Relaxed structures from a DFT study of interstitial H near the interface of amorphous HfO2 on amorphous InGaZnO4

They can include metastable forms and reference structures, such as a clean host or a free molecule. Learned potentials proposed many of the starting structures, and made any amorphous part.

A periodic cell (Ga20HHf40In20O160Zn20, charge +1), relaxed in r2SCAN:
261
Lattice="11 0 0 0 11 0 0 0 26.3517" pbc="T T T"
O 7.886 1.044 0.025
O 6.077 8.409 0.072
In 1.724 9.342 0.229
O 4.386 5.729 0.434
O 5.181 0.097 0.458
Ga 0.876 4.36 0.72
O 3.445 8.291 0.665
In 9.512 2.196 0.887
O 10.387 5.629 0.891
Zn 5.237 2.038 0.994
O 0.212 7.999 1.11
O 7.635 9.795 1.514
Zn 6.996 7.542 1.595
O 7.191 5.46 1.696
In 4.838 9.592 1.825
O 0.75 10.324 1.846
In 1.888 1.066 1.931
In 9.703 9.601 1.865
O 0.77 2.871 1.992
O 1.854 5.393 1.979
Zn 7.271 0.61 2.057
O 3.673 2.17 2.203
Ga 9.003 5.541 2.245
In 3.647 6.623 2.216
O 6.654 2.448 2.318
O 8.804 7.491 2.304
Ga 0.655 6.793 2.459
O 9.261 0.878 2.64
O 9.236 3.688 2.648
O 5.372 7.776 2.776
O 3.205 10.464 2.841
Zn 2.956 3.796 2.89
Zn 6.199 4.224 2.889
O 1.987 7.85 3.125
O 5.857 10.887 3.395
O 4.519 4.902 3.454
O 10.471 5.958 3.642
Ga 1.613 9.633 3.587
Zn 4.234 0.952 3.725
Zn 8.152 2.466 3.839
In 0.112 3.872 3.799
O 10.352 9.322 3.929
O 1.236 0.637 4.107
O 7.687 6.01 4.525
In 9.145 7.63 4.524
In 10.203 0.407 4.605
O 2.008 4.021 4.583
In 5.808 7.205 4.748
Ga 6.847 10.403 4.841
O 3.69 6.841 4.942
O 6.775 3.285 5.016
O 7.308 8.675 4.979
O 8.179 0.701 5.229
O 10.211 2.655 5.202
O 3.746 1.741 5.405
O 2.076 9.448 5.449
In 3.666 4.823 5.546
Ga 7.281 4.823 5.875
In 2.035 0.633 6.11
Zn 5.437 2.177 6.07
Ga 3.016 8.023 6.131
O 5.987 0.1 6.334
O 5.656 5.616 6.307
O 9.933 7.54 6.484
O 10.974 10.765 6.507
O 4.775 8.481 6.717
Zn 0.41 8.821 6.772
Ga 10.644 3.068 6.95
Ga 7.746 0.988 7.089
O 0.089 4.782 7.426
O 8.351 4.902 7.381
O 1.841 7.443 7.408
Ga 4.899 10.149 7.484
O 1.006 1.938 7.629
O 3.299 4.49 7.57
Ga 9.774 6.109 7.581
O 6.469 2.258 7.704
Zn 5.577 6.967 7.719
O 3.165 10.736 7.734
O 9.201 2.181 7.774
Zn 1.763 5.614 8.076
O 8.475 10.608 8.073
In 10.413 0.408 8.456
O 7.214 7.265 8.691
O 0.625 9.555 8.84
In 7.8 3.479 8.913
O 5.774 10.405 9.059
Zn 2.017 2.287 9.194
O 4.511 6.451 9.235
Ga 4.209 4.533 9.251
O 10.258 6.671 9.333
In 7.586 9.188 9.251
Ga 2.408 10.01 9.284
Zn 5.493 1.385 9.45
O 3.932 2.675 9.574
O 6.101 4.486 9.998
Ga 10.922 8.327 10.043
O 2.416 5.385 10.102
O 3.661 8.921 10.066
O 2.147 0.473 10.319
O 7.168 1.971 10.274
O 10.089 0.94 10.431
In 6.327 6.599 10.548
Ga 3.173 7.132 10.53
O 9.003 3.981 10.602
O 9.305 9.03 10.586
Ga 9.639 5.697 10.79
O 1.319 2.762 10.975
O 1.407 7.897 11.059
O 6.548 8.759 11.111
Ga 4.974 9.816 11.15
O 5.06 0.654 11.326
In 8.29 0.65 11.353
Zn 0.635 0.569 11.58
In 3.389 1.831 11.594
Ga 1.724 4.419 11.633
Zn 6.774 3.348 11.686
O 8.184 6.435 11.65
O 0.018 5.212 11.907
O 4.555 6.731 11.85
O 3.49 3.906 12.173
In 9.908 3.208 12.413
In 8.622 8.443 12.524
O 0.266 9.925 12.595
O 7.921 2.159 12.889
Ga 4.473 5.233 12.871
Ga 1.075 8.3 12.94
O 4.391 9.407 12.874
O 8.062 10.486 13.013
O 6.2 4.531 13.131
O 10.758 1.523 13.217
O 2.632 1.001 13.35
O 2.05 6.67 13.42
O 10.415 7.465 13.361
O 1.168 3.884 13.614
Zn 7.8 5.739 13.648
Zn 5.684 8.352 13.704
O 9.424 4.569 13.977
O 7.381 7.627 13.984
Zn 10.213 10.694 13.96
Hf 0.257 5.716 14.126
Zn 3.334 10.332 14.132
Hf 1.389 2.096 14.477
Hf 7.371 0.984 14.596
O 4.295 5.523 14.708
O 1.93 8.848 14.688
O 5.607 2.26 15.063
Hf 3.064 7.148 15.244
Hf 5.688 4.234 15.392
O 8.883 10.873 15.386
O 4.795 8.216 15.455
O 0.573 0.271 15.569
O 7.369 5.179 15.633
O 8.38 2.352 15.721
H 7.728 7.723 15.66
O 6.01 10.837 15.691
O 1.67 5.707 15.808
O 2.828 2.599 15.875
O 0.047 2.762 15.948
O 10.209 6.021 15.905
O 3.269 10.749 16.048
Hf 9.211 4.261 16.174
Hf 4.476 1.261 16.524
Hf 9.905 1.15 16.578
O 7.639 7.933 16.634
Hf 1.4 9.71 16.628
Hf 5.93 9.173 16.954
O 2.473 7.847 17.129
O 10.841 8.298 17.105
O 5.391 4.292 17.341
Hf 0.626 6.423 17.428
Hf 1.724 3.308 17.511
O 10.894 4.351 17.635
O 8.316 4.618 17.939
O 10.14 10.612 17.91
O 5.848 1.489 18.007
O 5.244 7.502 18.021
Hf 9.062 8.742 18.137
Hf 6.715 6.023 18.184
O 9.305 2.049 18.316
O 3.432 2.249 18.28
O 7.42 9.971 18.275
O 2.082 10.261 18.367
O 2.116 5.123 18.542
O 4.831 10.062 18.471
O 0.952 1.929 18.695
Hf 3.519 8.493 19.025
O 8.104 7.175 19.107
Hf 5.192 3.193 19.169
Hf 9.817 3.856 19.301
O 10.587 6.107 19.303
Hf 6.262 0.235 19.68
Hf 9.822 0.574 19.688
Hf 2.552 0.806 19.698
O 5.837 5.239 19.728
O 1.651 7.754 19.657
O 9.98 8.82 19.95
O 6.827 2.48 20.167
O 4.551 1.267 20.364
Hf 1.403 5.771 20.367
O 8.6 4.828 20.526
O 8.156 0.032 20.632
O 2.985 9.902 20.602
O 0.55 0.163 20.656
O 0.436 4.058 20.714
O 4.248 7.577 20.659
O 9.677 2.284 20.827
O 4.14 3.825 20.797
Hf 9.265 6.738 20.885
Hf 0.792 9.093 21.041
O 2.269 2.002 21.377
O 5.985 9.964 21.413
Hf 4.662 5.71 21.62
Hf 7.529 3.554 21.726
O 0.173 7.032 21.74
O 7.871 7.845 21.802
Hf 0.406 2.322 21.916
O 2.543 5.924 21.996
Hf 4.123 2.33 22.327
O 6.515 5.211 22.292
Hf 4.18 9.223 22.263
Hf 7.903 9.791 22.324
O 10.076 9.571 22.513
O 2.088 8.682 22.591
O 4.021 0.218 22.829
O 6.159 2.421 22.855
O 8.977 5.703 22.853
O 5.093 7.4 23.087
O 4.156 4.291 23.219
O 8.686 2.963 23.279
O 0.6 0.856 23.449
O 0.418 3.457 23.541
Hf 7.256 6.745 23.546
Hf 1.529 6.963 23.464
O 8.511 0.158 23.918
O 7.29 8.793 24.058
O 3.253 2.118 24.284
Hf 10.378 10.449 24.343
Hf 9.671 4.467 24.373
O 3.957 9.27 24.501
O 6.114 0.32 24.556
Hf 7.289 2.021 24.585
O 0.095 6.046 24.616
O 2.956 6.341 24.697
Hf 4.117 0.247 24.867
O 5.903 5.855 24.878
O 0.606 8.653 24.866
Hf 1.198 2.068 25.025
Hf 4.004 4.359 25.189
O 8.492 6.344 25.259
Hf 4.582 7.425 25.325
O 5.568 3.064 25.712
O 8.24 3.612 25.654
Hf 7.265 10.033 25.764
O 10.774 0.813 25.902
O 10.742 3.36 25.929
Hf 10.15 7.31 25.867
O 9.29 9.278 25.866
O 2.266 3.695 26.016
O 2.374 0.41 26.111
Zn 6.869 4.872 26.247

A periodic cell (Ga20HHf40In20O160Zn20, charge +1), relaxed in r2SCAN:
261
Lattice="11 0 0 0 11 0 0 0 26.3517" pbc="T T T"
O 7.877 1.05 0.059
O 6.056 8.405 0.106
In 1.724 9.322 0.237
O 4.381 5.713 0.44
O 5.185 0.092 0.466
Ga 0.875 4.348 0.716
O 3.439 8.274 0.672
In 9.537 2.169 0.89
O 10.383 5.608 0.892
Zn 5.235 2.03 0.993
O 0.211 7.973 1.124
O 7.632 9.784 1.536
Zn 6.985 7.514 1.594
O 7.188 5.441 1.684
In 4.842 9.575 1.823
In 1.887 1.053 1.906
In 9.699 9.569 1.863
O 0.745 10.307 1.853
O 0.755 2.852 1.983
O 1.846 5.375 1.99
Zn 7.268 0.605 2.065
O 3.662 2.165 2.196
Ga 8.999 5.524 2.239
In 3.639 6.612 2.205
O 8.789 7.467 2.316
O 6.619 2.431 2.359
Ga 0.655 6.78 2.477
O 9.255 0.873 2.65
O 9.226 3.675 2.643
O 5.364 7.756 2.784
O 3.204 10.459 2.834
Zn 2.949 3.787 2.89
Zn 6.183 4.224 2.866
O 1.988 7.836 3.14
O 5.85 10.868 3.401
O 4.513 4.891 3.464
O 10.464 5.942 3.65
Ga 1.618 9.629 3.576
Zn 4.237 0.953 3.711
Zn 8.14 2.463 3.837
In 0.104 3.854 3.788
O 10.334 9.306 3.934
O 1.223 0.636 4.097
O 7.674 5.993 4.536
In 9.127 7.615 4.524
In 10.192 0.392 4.593
O 1.996 4.002 4.586
In 5.798 7.181 4.745
Ga 6.837 10.385 4.846
O 3.683 6.825 4.957
O 7.29 8.657 5.005
O 6.791 3.263 5.053
O 8.171 0.682 5.23
O 10.196 2.649 5.198
O 3.744 1.746 5.394
O 2.072 9.456 5.439
In 3.657 4.803 5.541
Ga 7.274 4.814 5.892
In 2.022 0.645 6.083
Zn 5.433 2.175 6.066
Ga 2.998 8.024 6.116
O 5.974 0.098 6.335
O 5.643 5.597 6.32
O 9.911 7.541 6.49
O 10.964 10.753 6.504
O 4.747 8.483 6.729
Zn 0.391 8.816 6.763
Ga 10.631 3.076 6.937
Ga 7.734 1.004 7.072
O 0.073 4.787 7.43
O 8.341 4.908 7.403
O 1.822 7.46 7.401
Ga 4.866 10.159 7.469
O 0.992 1.94 7.603
O 3.279 4.5 7.57
Ga 9.763 6.117 7.593
O 6.455 2.256 7.718
Zn 5.541 6.964 7.71
O 3.139 10.761 7.72
O 9.191 2.185 7.767
Zn 1.744 5.631 8.056
O 8.45 10.627 8.071
In 10.399 0.41 8.436
O 7.19 7.259 8.674
In 7.811 3.477 8.923
O 0.591 9.548 8.862
O 5.729 10.402 9.06
Zn 2.001 2.296 9.161
Ga 4.199 4.53 9.237
In 7.545 9.189 9.191
Ga 2.37 10.02 9.25
O 4.511 6.441 9.259
O 10.267 6.688 9.343
Zn 5.49 1.4 9.431
O 3.914 2.68 9.557
O 6.098 4.468 9.995
O 3.612 8.908 10.015
O 2.384 5.423 10.077
Ga 10.894 8.348 10.092
O 2.131 0.476 10.306
O 7.164 1.979 10.279
O 10.096 0.915 10.416
In 6.322 6.56 10.526
Ga 3.148 7.142 10.532
O 9.08 3.96 10.583
O 9.244 9.043 10.572
Ga 9.666 5.684 10.786
O 1.286 2.788 10.922
O 1.364 7.883 11.135
O 6.487 8.757 11.069
Ga 4.909 9.847 11.096
O 5.046 0.675 11.304
In 8.301 0.665 11.34
Zn 0.634 0.53 11.574
In 3.364 1.841 11.57
Ga 1.696 4.433 11.574
O 8.194 6.422 11.607
Zn 6.739 3.312 11.708
O 4.535 6.739 11.882
O 0.045 5.305 11.951
O 3.464 3.929 12.119
In 9.896 3.181 12.425
In 8.329 8.491 12.401
O 0.204 9.866 12.575
O 4.232 9.393 12.776
O 7.934 2.159 12.888
Ga 4.462 5.207 12.877
Ga 1.102 8.325 13.01
O 8.029 10.513 13.004
O 6.181 4.512 13.12
O 10.778 1.492 13.178
O 2.639 0.962 13.305
O 1.969 6.663 13.502
Zn 5.451 8.163 13.5
O 1.18 3.802 13.57
O 10.318 7.489 13.591
Zn 7.793 5.748 13.67
O 7.189 7.581 13.827
Zn 10.184 10.701 13.921
O 9.424 4.557 13.962
Hf 0.337 5.534 14.181
Zn 3.337 10.302 14.174
Hf 1.432 2.013 14.494
H 10.048 7.736 14.493
Hf 7.388 0.98 14.625
O 4.269 5.52 14.705
O 1.861 8.835 14.744
O 5.638 2.259 15.065
Hf 2.993 7.111 15.316
O 4.689 8.214 15.334
Hf 5.68 4.237 15.4
O 8.932 10.872 15.383
O 0.639 0.283 15.509
O 7.371 5.177 15.615
O 8.4 2.347 15.728
O 6.061 10.825 15.712
O 2.866 2.594 15.838
O 0.059 2.783 15.902
O 1.693 5.556 15.873
O 10.238 5.985 15.885
O 3.32 10.738 16.058
Hf 9.182 4.244 16.191
Hf 4.516 1.26 16.532
Hf 9.979 1.145 16.573
Hf 1.294 9.732 16.731
Hf 5.845 9.038 16.789
O 7.52 8.04 16.916
O 2.374 7.828 17.144
O 10.78 8.24 17.086
O 5.398 4.291 17.33
Hf 1.769 3.361 17.473
Hf 0.59 6.393 17.469
O 10.878 4.326 17.65
O 10.481 10.591 17.811
O 8.3 4.625 17.943
O 5.082 7.404 17.904
O 5.849 1.47 18.031
Hf 9.035 8.75 18.145
Hf 6.739 6.107 18.174
O 9.324 1.974 18.296
O 3.47 2.29 18.257
O 2.245 10.257 18.352
O 5.098 9.921 18.517
O 7.949 10.396 18.542
O 1.027 1.974 18.634
O 2.104 5.144 18.568
Hf 3.54 8.496 19.03
Hf 5.214 3.213 19.157
O 8.11 7.19 19.209
Hf 9.821 3.77 19.308
O 10.581 6.137 19.309
Hf 9.671 0.41 19.646
Hf 2.552 0.845 19.683
O 5.834 5.29 19.708
O 1.658 7.771 19.689
Hf 6.308 0.252 19.751
O 9.981 8.958 19.964
O 6.839 2.499 20.162
O 4.553 1.272 20.364
Hf 1.38 5.768 20.391
O 8.622 4.774 20.529
O 0.518 0.171 20.606
O 2.998 9.925 20.613
O 0.411 4.036 20.718
O 4.262 7.591 20.66
O 9.692 2.195 20.758
O 4.162 3.826 20.791
O 8.107 0.164 20.913
Hf 9.254 6.679 20.925
Hf 0.789 9.126 21.048
O 2.264 2.001 21.376
O 5.982 9.923 21.44
Hf 4.669 5.715 21.604
Hf 7.527 3.537 21.742
O 0.158 7.021 21.75
Hf 0.376 2.236 21.878
O 7.906 7.826 21.859
O 2.546 5.931 21.995
Hf 4.12 2.331 22.324
O 6.513 5.202 22.287
Hf 4.18 9.225 22.262
Hf 7.897 9.776 22.394
O 2.08 8.686 22.602
O 10.076 9.554 22.562
O 4.026 0.223 22.838
O 6.154 2.416 22.872
O 8.958 5.641 22.857
O 5.088 7.384 23.092
O 4.15 4.287 23.214
O 8.706 2.897 23.258
O 0.608 0.814 23.449
O 0.404 3.4 23.518
Hf 1.529 6.965 23.465
Hf 7.247 6.724 23.564
O 8.513 0.116 24.007
O 7.255 8.761 24.114
O 3.256 2.117 24.293
Hf 9.689 4.419 24.348
Hf 10.395 10.418 24.373
O 3.959 9.265 24.509
O 6.118 0.303 24.564
Hf 7.304 1.991 24.581
O 0.091 6.02 24.604
O 2.951 6.339 24.706
Hf 4.12 0.24 24.87
O 5.89 5.836 24.886
O 0.61 8.626 24.884
Hf 1.2 2.064 25.003
Hf 4.004 4.349 25.183
O 8.485 6.343 25.263
Hf 4.58 7.419 25.321
O 8.241 3.599 25.618
O 5.57 3.061 25.723
Hf 7.269 10.023 25.79
O 10.789 0.808 25.916
O 10.745 3.349 25.923
Hf 10.152 7.274 25.872
O 9.299 9.252 25.904
O 2.262 3.688 26.012
O 2.377 0.388 26.113
Zn 6.867 4.839 26.236

A periodic cell (Ga20HHf40In20O160Zn20, net moment 1 μB), relaxed in r2SCAN:
261
Lattice="11 0 0 0 11 0 0 0 26.3517" pbc="T T T"
O 7.868 1.044 0.04
O 6.045 8.391 0.094
In 1.714 9.304 0.233
O 4.361 5.699 0.422
O 5.167 0.079 0.452
Ga 0.846 4.328 0.711
O 3.432 8.258 0.66
In 9.529 2.148 0.896
O 10.352 5.581 0.866
Zn 5.225 2.018 0.995
O 0.21 7.947 1.111
O 7.616 9.78 1.518
Zn 6.97 7.499 1.594
O 7.17 5.426 1.685
In 4.835 9.564 1.817
O 0.735 10.287 1.84
In 1.871 1.036 1.91
In 9.687 9.56 1.862
O 0.724 2.828 1.969
O 1.829 5.357 1.976
Zn 7.261 0.595 2.067
O 3.646 2.151 2.189
Ga 8.984 5.511 2.233
In 3.635 6.592 2.205
O 6.621 2.421 2.337
O 8.784 7.462 2.287
Ga 0.654 6.769 2.475
O 9.254 0.841 2.638
O 9.215 3.659 2.641
O 5.353 7.747 2.78
O 3.194 10.441 2.825
Zn 2.95 3.772 2.903
Zn 6.193 4.205 2.917
O 1.989 7.825 3.129
O 5.839 10.859 3.396
O 4.501 4.891 3.453
O 10.452 5.933 3.631
Ga 1.61 9.613 3.584
Zn 4.221 0.934 3.712
Zn 8.141 2.446 3.847
In 0.097 3.844 3.787
O 10.337 9.291 3.925
O 1.223 0.612 4.091
O 7.664 5.994 4.508
In 9.123 7.607 4.518
In 10.191 0.379 4.601
O 1.989 4.001 4.584
In 5.782 7.193 4.758
Ga 6.829 10.387 4.847
O 6.759 3.284 5.006
O 3.667 6.816 4.969
O 7.292 8.659 4.982
O 8.162 0.693 5.218
O 10.198 2.635 5.196
O 3.734 1.734 5.388
O 2.064 9.433 5.448
In 3.656 4.794 5.558
Ga 7.272 4.818 5.872
In 2.021 0.629 6.098
Zn 5.421 2.172 6.065
Ga 2.999 8.01 6.148
O 5.979 0.087 6.345
O 5.652 5.611 6.324
O 9.928 7.532 6.474
O 10.96 10.763 6.509
O 4.761 8.467 6.732
Zn 0.389 8.824 6.767
Ga 10.642 3.065 6.939
Ga 7.744 0.987 7.081
O 0.089 4.778 7.425
O 8.348 4.907 7.372
O 1.824 7.458 7.44
Ga 4.889 10.137 7.491
O 1 1.934 7.624
O 3.291 4.506 7.594
Ga 9.775 6.106 7.579
O 6.463 2.257 7.695
Zn 5.576 6.962 7.735
O 3.161 10.747 7.724
O 9.197 2.184 7.769
Zn 1.753 5.622 8.087
O 8.466 10.607 8.072
In 10.396 0.422 8.47
O 7.223 7.269 8.705
In 7.803 3.489 8.902
O 0.611 9.571 8.851
O 5.758 10.387 9.084
Zn 2.018 2.291 9.18
Ga 4.209 4.529 9.27
O 4.536 6.451 9.285
O 10.269 6.671 9.335
In 7.589 9.191 9.278
Ga 2.396 10.011 9.26
Zn 5.512 1.401 9.42
O 3.93 2.662 9.557
O 6.1 4.474 10.011
Ga 10.944 8.32 10.046
O 3.662 8.911 10.004
O 2.432 5.403 10.122
O 2.163 0.464 10.325
O 7.188 1.975 10.255
O 10.065 0.969 10.463
In 6.359 6.572 10.545
Ga 3.183 7.15 10.541
O 9.003 4.009 10.589
O 9.316 9.015 10.589
Ga 9.658 5.709 10.8
O 1.303 2.765 10.957
O 1.424 7.897 11.082
Ga 4.959 9.852 11.078
O 6.516 8.73 11.172
In 8.233 0.577 11.337
O 5.121 0.679 11.318
Zn 0.635 0.55 11.556
In 3.415 1.805 11.574
Ga 1.741 4.409 11.625
Zn 6.759 3.28 11.688
O 8.208 6.454 11.704
O 0.037 5.214 11.903
O 4.603 6.75 11.935
O 3.536 3.892 12.101
In 9.933 3.133 12.316
In 8.705 8.46 12.544
O 0.263 9.905 12.575
O 4.241 9.427 12.752
O 7.956 2.11 12.873
Ga 4.482 5.186 12.879
Ga 1.093 8.303 12.967
O 6.213 4.494 13.116
O 8.102 10.441 13.057
O 10.843 1.53 13.214
O 2.713 1.002 13.355
O 2.05 6.673 13.448
O 10.423 7.455 13.383
Zn 5.481 8.164 13.381
O 1.273 3.911 13.575
Zn 7.855 5.61 13.581
O 9.477 4.496 13.938
O 7.296 7.576 13.941
Zn 10.322 10.721 13.981
Hf 0.265 5.671 14.109
Zn 3.335 10.304 14.16
Hf 1.476 2.121 14.447
Hf 7.47 0.959 14.62
O 4.283 5.478 14.709
O 1.893 8.839 14.733
H 7.46 7.759 14.9
O 5.696 2.255 15.063
Hf 3.017 7.106 15.264
O 4.774 8.164 15.254
Hf 5.709 4.221 15.392
O 9.02 10.881 15.405
O 0.727 0.302 15.538
O 7.396 5.184 15.564
O 8.475 2.341 15.716
O 6.119 10.839 15.703
O 2.92 2.601 15.848
O 1.673 5.63 15.828
O 0.144 2.792 15.915
O 10.216 5.999 15.874
O 3.445 10.664 16.078
Hf 9.214 4.249 16.163
Hf 4.542 1.265 16.51
Hf 10.056 1.161 16.587
O 7.557 8.229 16.685
Hf 1.327 9.705 16.703
Hf 5.792 9.081 16.751
O 2.437 7.838 17.128
O 10.82 8.251 17.096
O 5.432 4.274 17.335
Hf 0.599 6.394 17.43
Hf 1.768 3.34 17.463
O 10.878 4.324 17.635
O 10.458 10.584 17.832
O 8.292 4.607 17.906
O 5.138 7.391 17.877
O 5.838 1.451 18.035
Hf 9.031 8.789 18.062
Hf 6.682 6.038 18.192
O 9.328 1.986 18.29
O 3.462 2.277 18.267
O 2.246 10.25 18.339
O 2.1 5.137 18.546
O 5.095 9.898 18.543
O 1.018 1.932 18.592
O 7.943 10.41 18.567
Hf 3.529 8.489 19.02
O 8.083 7.215 19.075
Hf 5.195 3.182 19.168
Hf 9.794 3.801 19.287
O 10.566 6.109 19.284
Hf 9.629 0.437 19.637
Hf 2.536 0.829 19.67
O 5.805 5.261 19.723
O 1.639 7.761 19.666
Hf 6.291 0.227 19.761
O 9.947 8.862 19.946
O 6.829 2.499 20.165
O 4.542 1.263 20.366
Hf 1.36 5.759 20.366
O 8.571 4.815 20.481
O 0.472 0.153 20.587
O 4.238 7.563 20.643
O 2.981 9.911 20.599
O 0.404 4.021 20.691
O 9.651 2.226 20.755
O 4.129 3.81 20.79
Hf 9.233 6.728 20.845
O 8.088 0.163 20.931
Hf 0.749 9.107 21.025
O 2.239 1.977 21.367
O 5.96 9.905 21.438
Hf 4.633 5.698 21.617
Hf 7.541 3.544 21.737
O 0.127 7.007 21.726
O 7.867 7.809 21.824
Hf 0.351 2.237 21.868
O 2.513 5.915 21.984
Hf 4.103 2.317 22.32
O 6.481 5.183 22.282
Hf 4.152 9.212 22.255
Hf 7.877 9.758 22.39
O 10.053 9.528 22.544
O 2.049 8.674 22.579
O 4.007 0.209 22.828
O 8.928 5.598 22.822
O 6.142 2.42 22.857
O 5.058 7.369 23.079
O 4.12 4.276 23.212
O 8.7 2.87 23.257
O 0.579 0.803 23.431
O 0.391 3.392 23.504
Hf 7.236 6.699 23.542
Hf 1.502 6.954 23.452
O 8.496 0.088 24
O 7.238 8.738 24.1
O 3.235 2.1 24.282
Hf 9.66 4.418 24.342
Hf 10.38 10.398 24.362
O 6.101 0.292 24.55
O 3.939 9.252 24.494
Hf 7.285 1.985 24.572
O 0.07 6.01 24.587
O 2.928 6.335 24.692
Hf 4.103 0.228 24.866
O 5.879 5.83 24.875
O 0.595 8.611 24.874
Hf 1.175 2.045 24.991
Hf 3.974 4.336 25.182
O 8.479 6.329 25.228
Hf 4.567 7.406 25.312
O 8.2 3.605 25.594
O 5.539 3.047 25.715
Hf 7.256 10.012 25.778
O 10.773 0.782 25.899
O 10.716 3.323 25.908
Hf 10.135 7.261 25.867
O 9.283 9.233 25.892
O 2.231 3.675 25.997
O 2.36 0.374 26.1
Zn 6.823 4.821 26.247
